Relaxed crystal structures

KVTe2 (Cmcm), relaxed in r2SCAN:
{"group": "Cmcm", "cell": {"a": 3.946, "b": 7.386, "c": 16.288}, "sites": [["K", "4c", 0, 0.3536, 0.25], ["V", "4a", 0, 0, 0], ["Te", "8f", 0, 0.3246, 0.5935]]}

HgVTe2 (P63/mmc), relaxed in r2SCAN:
{"group": "P6_3/mmc", "cell": {"a": 3.616, "c": 20.104}, "sites": [["Te", "4f", "1/3", "2/3", 0.6638], ["V", "2c", "1/3", "2/3", 0.25], ["Hg", "2a", 0, 0, 0]]}

ThVC2 (P63/mmc), relaxed in r2SCAN:
{"group": "P6_3/mmc", "cell": {"a": 3.252, "c": 11.334}, "sites": [["C", "4f", "1/3", "2/3", 0.5975], ["Th", "2c", "1/3", "2/3", 0.25], ["V", "2a", 0, 0, 0]]}

Ni2VSi (P63/mmc), relaxed in r2SCAN:
{"group": "P6_3/mmc", "cell": {"a": 3.83, "c": 7.46}, "sites": [["Ni", "4f", "1/3", "2/3", 0.586], ["V", "2c", "1/3", "2/3", 0.25], ["Si", "2a", 0, 0, 0]]}

Co2VSi (P63/mmc), relaxed in r2SCAN:
{"group": "P6_3/mmc", "cell": {"a": 3.772, "c": 7.481}, "sites": [["Co", "4f", "1/3", "2/3", 0.5902], ["V", "2c", "1/3", "2/3", 0.25], ["Si", "2a", 0, 0, 0]]}

Ni2VGe (P63/mmc), relaxed in PBEsol:
{"group": "P6_3/mmc", "cell": {"a": 3.903, "c": 7.392}, "sites": [["Ni", "4f", "1/3", "2/3", 0.5884], ["V", "2c", "1/3", "2/3", 0.25], ["Ge", "2a", 0, 0, 0]]}

Ni2VSb (P63/mmc), relaxed in r2SCAN:
{"group": "P6_3/mmc", "cell": {"a": 4.123, "c": 7.764}, "sites": [["Ni", "4f", "1/3", "2/3", 0.5947], ["V", "2c", "1/3", "2/3", 0.25], ["Sb", "2a", 0, 0, 0]]}

VNi2Bi (P63/mmc), relaxed in r2SCAN:
{"group": "P6_3/mmc", "cell": {"a": 4.248, "c": 7.856}, "sites": [["Ni", "4f", "1/3", "2/3", 0.5992], ["V", "2c", "1/3", "2/3", 0.25], ["Bi", "2a", 0, 0, 0]]}
